Relaxed structures: Fm-3m NiSi2(111) on Fm-3m Li2O(111)

3 cells of NiSi2(111) on 4 of Li2O(111), with [11-2] along [10-1]; the film is strained by −1.9% and −1.9% in the plane and +1.6% along its normal. The learned potential PET-MAD placed the film on the substrate, for up to three pairs of terminations. DFT then relaxed up to 6 Å on each side of the interface, with the rest of the substrate held and the rest of the film rigid, and the same atoms of each slab alone.

The interface (56 Li, 12 Ni, 28 O and 24 Si atoms), relaxed in r2SCAN+rVV10:
120
Lattice="6.4555 0 0 -3.2277 5.5906 0 0 0 44.8" pbc="T T F"
Li 0.002 1.861 7.221
Li 3.23 1.861 7.221
Li -1.612 4.657 7.221
Li 1.616 4.657 7.221
O -1.611 2.794 7.848
O 1.616 2.794 7.848
O -3.225 5.589 7.848
O 0.003 5.589 7.848
Li 1.618 0.932 8.506
Li 4.846 0.932 8.506
Li 0.004 3.727 8.506
Li 3.232 3.727 8.506
Li 1.614 2.793 9.818
Li 4.842 2.793 9.818
Li 0 5.588 9.818
Li 3.228 5.588 9.818
O 1.619 0.931 10.475
O 4.846 0.931 10.475
O 0.005 3.726 10.475
O 3.232 3.726 10.475
Li 0.001 1.862 11.122
Li 3.229 1.862 11.122
Li -1.613 4.657 11.122
Li 1.615 4.657 11.122
Li 1.614 0.932 12.427
Li 4.842 0.932 12.427
Li 0 3.727 12.427
Li 3.228 3.727 12.427
O 0 1.864 13.086
O 3.228 1.864 13.086
O -1.614 4.659 13.086
O 1.614 4.659 13.086
Li 0 0 13.745
Li 3.228 0 13.745
Li -1.614 2.795 13.745
Li 1.614 2.795 13.745
Li 0 1.864 15.063
Li 3.228 1.864 15.063
Li -1.614 4.659 15.063
Li 1.614 4.659 15.063
O 0 0 15.722
O 3.228 0 15.722
O -1.614 2.795 15.722
O 1.614 2.795 15.722
Li 1.614 0.932 16.38
Li 4.842 0.932 16.38
Li 0 3.727 16.38
Li 3.228 3.727 16.38
Li 0 0 17.698
Li 3.228 0 17.698
Li -1.614 2.795 17.698
Li 1.614 2.795 17.698
O 1.614 0.932 18.357
O 4.842 0.932 18.357
O 0 3.727 18.357
O 3.228 3.727 18.357
Li 0 1.864 19.016
Li 3.228 1.864 19.016
Li -1.614 4.659 19.016
Li 1.614 4.659 19.016
Li 1.615 0.88 20.326
Li -0.045 3.753 20.326
Li 3.272 3.754 20.326
Li 4.842 0.932 20.363
O -1.613 4.66 20.948
O 0.023 1.878 21.001
O 3.205 1.877 21.001
O 1.615 4.633 21.001
Li 1.614 2.796 21.38
Li -1.616 2.804 21.678
Li -3.22 5.588 21.678
Li -0.003 5.586 21.679
Li -1.612 4.662 22.963
Li -0.065 1.838 23.083
Li 3.282 1.825 23.089
Li 1.626 4.724 23.092
O 3.219 0 23.567
O -1.608 2.807 23.566
O -3.219 5.585 23.566
Li 4.842 0.932 24.358
Li 1.54 0.698 24.63
Li 3.477 3.787 24.629
Li -0.169 3.911 24.628
O 1.622 2.803 24.726
Si 1.623 2.804 26.44
Si 4.854 0.942 26.802
Si -1.605 4.669 26.755
Ni 0.575 0.978 27.46
Ni 3.734 2.811 27.459
Ni 0.566 4.631 27.458
Si 2.706 0.933 28.187
Si -0.537 2.807 28.187
Si 2.707 4.679 28.187
Si 0.554 0.948 29.739
Si 3.765 2.803 29.739
Si 0.551 4.657 29.738
Ni 2.703 0.929 30.565
Ni -0.539 2.8 30.564
Ni 2.701 4.671 30.563
Si 1.621 2.799 31.347
Si 4.849 0.935 31.36
Si -1.607 4.663 31.36
Si 2.699 0.938 32.89
Si -0.529 2.802 32.89
Si 2.699 4.665 32.89
Ni 4.849 0.939 33.677
Ni 1.621 2.803 33.677
Ni -1.606 4.666 33.677
Si 0.547 0.939 34.507
Si 3.774 2.802 34.507
Si 0.547 4.666 34.507
Si 4.849 0.942 36.046
Si 1.621 2.806 36.046
Si -1.607 4.669 36.046
Ni 0.545 0.943 36.801
Ni 3.772 2.807 36.801
Ni 0.545 4.67 36.801
Si 2.697 0.944 37.591
Si -0.53 2.807 37.591
Si 2.697 4.671 37.591

The strained slab of Fm-3m NiSi2(111) alone (12 Ni and 24 Si atoms), relaxed in r2SCAN+rVV10:
36
Lattice="6.4555 0 0 -3.2277 5.5906 0 0 0 24" pbc="T T F"
Si 4.857 0.945 6.574
Si 1.629 2.808 6.574
Si -1.598 4.672 6.574
Ni 0.552 0.943 7.325
Ni 3.78 2.806 7.325
Ni 0.552 4.67 7.325
Si 2.704 0.943 8.058
Si -0.524 2.806 8.058
Si 2.704 4.67 8.058
Si 0.552 0.943 9.606
Si 3.78 2.806 9.606
Si 0.552 4.67 9.606
Ni 2.703 0.94 10.427
Ni -0.525 2.804 10.427
Ni 2.703 4.667 10.427
Si 4.854 0.939 11.229
Si 1.626 2.803 11.229
Si -1.601 4.666 11.229
Si 2.704 0.942 12.761
Si -0.524 2.806 12.761
Si 2.704 4.67 12.761
Ni 4.854 0.943 13.548
Ni 1.627 2.807 13.548
Ni -1.601 4.67 13.548
Si 0.552 0.943 14.378
Si 3.78 2.806 14.378
Si 0.552 4.67 14.378
Si 4.854 0.946 15.917
Si 1.627 2.81 15.917
Si -1.601 4.673 15.917
Ni 0.55 0.947 16.673
Ni 3.778 2.811 16.673
Ni 0.55 4.674 16.673
Si 2.703 0.948 17.462
Si -0.525 2.812 17.462
Si 2.703 4.675 17.462
